Relaxed structures from a DFT study of the aqueous oxidation of the Si-As bond of Si(OH)3-AsH2 (a cluster model of arsenic-doped silicon) by H2O2; 3 further explicit waters, multistep oxidation

They can include metastable forms and fragments. Learned potentials proposed many of the starting structures.

The reactants' complex (1 As, 13 H, 8 O and 1 Si atoms, singlet), relaxed in B3LYP-D4 in a continuum of water:
23
pbc="F F F"
O -0.82 0.501 1.101
Si -1.216 -1.036 0.655
O -0.387 -2.075 1.606
O -2.819 -1.206 1.003
As -0.658 -1.365 -1.625
O 1.708 1.357 1.65
O 2.46 0.667 0.633
O -1.148 2.467 -0.718
O 2.248 -2.017 1.153
O 1.363 1.608 -1.612
H -1.031 1.237 0.469
H 0.6 -2.119 1.461
H -3.265 -2.019 0.722
H -1.584 -2.57 -1.759
H -1.724 -0.381 -2.099
H 0.793 0.983 1.544
H 2.084 1.029 -0.225
H -1.211 3.376 -0.381
H -1.889 2.371 -1.338
H 2.478 -2.511 0.351
H 2.366 -1.065 0.911
H 0.476 1.945 -1.352
H 1.174 0.822 -2.15

The products' complex (1 As, 13 H, 8 O and 1 Si atoms, singlet), relaxed in B3LYP-D4 in a continuum of water:
23
pbc="F F F"
O -0.971 -2.034 0.433
Si -0.169 -1.136 1.536
O -1.012 0.147 2.069
O 0.071 -2.037 2.887
As 2.573 -1.625 0.049
O -0.742 1.459 -1.71
O 1.251 -0.61 0.895
O 1.385 1.914 -0.114
O -2.599 1.371 0.291
O -0.622 -1.249 -2.109
H -0.862 -1.779 -0.525
H -1.608 0.625 1.429
H 0.628 -2.826 2.819
H 3.684 -0.649 0.427
H 2.376 -0.969 -1.318
H -0.782 2.068 -2.463
H 1.363 1.031 0.333
H 0.064 1.714 -1.184
H 1.171 2.554 0.582
H -2.003 1.489 -0.49
H -2.848 2.269 0.56
H 0.293 -1.465 -2.349
H -0.64 -0.262 -2.045

An intermediate (1 As, 13 H, 8 O and 1 Si atoms, singlet), relaxed in B3LYP-D4 in a continuum of water:
23
pbc="F F F"
O -0.331 1.389 -0.352
Si 1.069 0.334 -0.702
O 1.288 0.168 0.968
O 1.866 1.619 -1.441
As -0.409 -1.195 -1.852
O 3.622 -0.63 -0.413
O 2.339 -0.882 -1.097
O -2.999 -1.596 0.357
O -0.429 0.263 3.051
O -2.154 0.725 1.195
H -0.671 1.855 -1.13
H 2.034 -0.404 1.201
H 2.69 1.371 -1.882
H 0.535 -1.856 -2.844
H -0.915 -0.16 -2.848
H 4.194 -0.35 -1.148
H -0.236 1.024 3.621
H -2.358 -1.76 -0.368
H -3.868 -1.572 -0.077
H -1.604 0.547 2.035
H 0.279 0.264 2.354
H -1.408 1.013 0.484
H -2.533 -0.165 0.889

An intermediate (1 As, 13 H, 8 O and 1 Si atoms, singlet), relaxed in B3LYP-D4 in a continuum of water:
23
pbc="F F F"
O -0.664 0.925 -0.07
Si 0.931 -0.091 -0.355
O 1.296 1.077 -1.494
O 1.299 0.287 1.244
As -0.425 -2.029 -0.754
O 3.608 -0.456 -0.256
O 2.351 -1.119 -0.631
O -0.335 -0.288 3.389
O -1.963 1.681 -2.254
O -2.391 -0.062 1.638
H -1.154 1.192 -0.904
H 2.079 0.874 -2.026
H 2.164 -0.048 1.525
H 0.503 -2.714 -1.747
H -1.253 -1.36 -1.844
H 4.02 -0.294 -1.123
H -1.513 1.353 -3.049
H 0.291 -0.036 2.668
H -0.278 0.43 4.038
H -2.621 -0.957 1.342
H -2.847 1.281 -2.291
H -1.751 -0.195 2.384
H -1.349 0.546 0.57

An intermediate (1 As, 13 H, 8 O and 1 Si atoms, singlet), relaxed in B3LYP-D4 in a continuum of water:
23
pbc="F F F"
O -0.644 -2.074 1.064
Si -0.724 -0.497 0.677
O -2.136 0.051 1.257
O 0.572 0.384 0.777
As -1.111 -0.56 -1.764
O -2.423 2.697 1.09
O 1.68 -3.19 0.278
O 0.346 -1.102 -2.643
O 2.349 -0.751 -0.832
O 0.222 3.014 0.505
H 0.203 -2.546 0.828
H 1.149 -0.961 -2.075
H 0.423 2.04 0.62
H -1.447 0.757 -2.408
H -2.137 -1.497 -2.329
H -2.296 1.04 1.227
H 2.12 -2.405 -0.122
H 3.162 -0.26 -1.023
H -2.647 3.105 1.941
H 1.815 -0.206 -0.182
H 2.254 -3.458 1.013
H -1.478 2.951 0.919
H 0.749 3.467 1.18
